Relaxed crystal structures

Ag2(BF4)F2 (Pmc21), relaxed in r2SCAN:
{"group": "Pmc2_1", "cell": {"a": 5.13, "b": 7.777, "c": 6.671}, "sites": [["Ag", "2a", 0, 0.129, 0], ["Ag", "2a", 0, 0.37, 0.4456], ["B", "2b", 0.5, 0.1906, 0.6124], ["F", "2a", 0, 0.1073, 0.3374], ["F", "2a", 0, 0.392, 0.1025], ["F", "2b", 0.5, 0.0162, 0.5738], ["F", "2b", 0.5, 0.2882, 0.436], ["F", "4c", 0.2755, 0.2374, 0.7239]]}

In2SiF6 (Fm-3m), relaxed in r2SCAN:
{"group": "Fm-3m", "cell": {"a": 8.439}, "sites": [["In", "8c", 0.25, 0.25, 0.25], ["Si", "4a", 0, 0, 0], ["F", "24e", 0.2014, 0, 0]]}

In2SiF6 (P-3m1), relaxed in r2SCAN:
{"group": "P-3m1", "cell": {"a": 5.684, "c": 4.976}, "sites": [["In", "2d", "1/3", "2/3", 0.7037], ["Si", "1a", 0, 0, 0], ["F", "6i", 0.1419, 0.8581, 0.1943]]}

Tl2SiF6 (P-3m1), relaxed in r2SCAN:
{"group": "P-3m1", "cell": {"a": 5.743, "c": 4.828}, "sites": [["Tl", "2d", "1/3", "2/3", 0.6991], ["Si", "1a", 0, 0, 0], ["F", "6i", 0.1406, 0.8594, 0.2002]]}

In2SiF6 (C2/m), relaxed in r2SCAN:
{"group": "C2/m", "cell": {"a": 9.54, "b": 5.561, "c": 5.425, "beta": 91.79}, "sites": [["In", "4i", 0.33, 0, 0.7012], ["Si", "2a", 0, 0, 0], ["F", "4i", 0.0925, 0, 0.2687], ["F", "8j", 0.1081, 0.2179, 0.8916]]}

Tl2SiF6 (P63mc), relaxed in r2SCAN:
{"group": "P6_3mc", "cell": {"a": 5.854, "c": 9.65}, "sites": [["Tl", "2a", 0, 0, 0.477], ["Tl", "2b", "1/3", "2/3", 0.2558], ["Si", "2b", "1/3", "2/3", 0.6378], ["F", "6c", 0.47, 0.53, 0.5349], ["F", "6c", 0.1952, 0.8048, 0.7369]]}

Tl2SiF6 (R-3m), relaxed in r2SCAN:
{"group": "R-3m", "cell": {"a": 5.818, "c": 29.434}, "sites": [["Tl", "6c", 0, 0, 0.2059], ["Tl", "6c", 0, 0, 0.3679], ["Si", "6c", 0, 0, 0.0802], ["F", "18h", 0.1377, 0.8623, 0.1138], ["F", "18h", 0.861, 0.139, 0.0477]]}

Tl2HfF6 (C2/m), relaxed in r2SCAN:
{"group": "C2/m", "cell": {"a": 7.154, "b": 7.875, "c": 6.71, "beta": 113.02}, "sites": [["Tl", "4i", 0.3224, 0, 0.6603], ["Hf", "2a", 0, 0, 0], ["F", "4i", 0.295, 0, 0.0445], ["F", "8j", 0.0526, 0.1747, 0.2327]]}

Rb2HfF6 (C2/m), relaxed in r2SCAN:
{"group": "C2/m", "cell": {"a": 7.628, "b": 7.986, "c": 6.41, "beta": 115.96}, "sites": [["Rb", "4i", 0.3061, 0, 0.6648], ["Hf", "2a", 0, 0, 0], ["F", "4i", 0.2873, 0, 0.0965], ["F", "8j", 0.0374, 0.1711, 0.2454]]}

Tl2GeF6 (R-3m), relaxed in r2SCAN:
{"group": "R-3m", "cell": {"a": 5.933, "c": 44.446}, "sites": [["Tl", "6c", 0, 0, 0.3631], ["Tl", "6c", 0, 0, 0.0832], ["Tl", "6c", 0, 0, 0.19], ["Ge", "3a", 0, 0, 0], ["Ge", "6c", 0, 0, 0.4471], ["F", "18h", 0.8564, 0.1436, 0.0235], ["F", "18h", 0.8541, 0.1459, 0.4697], ["F", "18h", 0.1435, 0.8565, 0.4234]]}

Tl2TiF6 (R-3m), relaxed in r2SCAN:
{"group": "R-3m", "cell": {"a": 5.989, "c": 44.398}, "sites": [["Tl", "6c", 0, 0, 0.3633], ["Tl", "6c", 0, 0, 0.0834], ["Tl", "6c", 0, 0, 0.1886], ["Ti", "3a", 0, 0, 0], ["Ti", "6c", 0, 0, 0.4477], ["F", "18h", 0.8527, 0.1473, 0.0244], ["F", "18h", 0.8484, 0.1516, 0.4708], ["F", "18h", 0.1461, 0.8539, 0.4229]]}

Tl2TiF6 (R-3m), relaxed in HSE06:
{"group": "R-3m", "cell": {"a": 6.124, "c": 45.887}, "sites": [["Tl", "6c", 0, 0, 0.3633], ["Tl", "6c", 0, 0, 0.0833], ["Tl", "6c", 0, 0, 0.1891], ["Ti", "3a", 0, 0, 0], ["Ti", "6c", 0, 0, 0.4477], ["F", "18h", 0.8566, 0.1434, 0.0235], ["F", "18h", 0.8524, 0.1476, 0.47], ["F", "18h", 0.1425, 0.8575, 0.4238]]}

Tl2TiF6 (P63mc), relaxed in r2SCAN:
{"group": "P6_3mc", "cell": {"a": 6.02, "c": 9.611}, "sites": [["Tl", "2a", 0, 0, 0.48], ["Tl", "2b", "1/3", "2/3", 0.2601], ["Ti", "2b", "1/3", "2/3", 0.6528], ["F", "6c", 0.479, 0.521, 0.538], ["F", "6c", 0.1829, 0.8171, 0.7595]]}

Tl2TiF6 (C2/m), relaxed in r2SCAN:
{"group": "C2/m", "cell": {"a": 7.189, "b": 7.702, "c": 6.14, "beta": 111.25}, "sites": [["Tl", "4i", 0.3177, 0, 0.657], ["Ti", "2a", 0, 0, 0], ["F", "4i", 0.2777, 0, 0.0772], ["F", "8j", 0.0248, 0.1686, 0.2295]]}
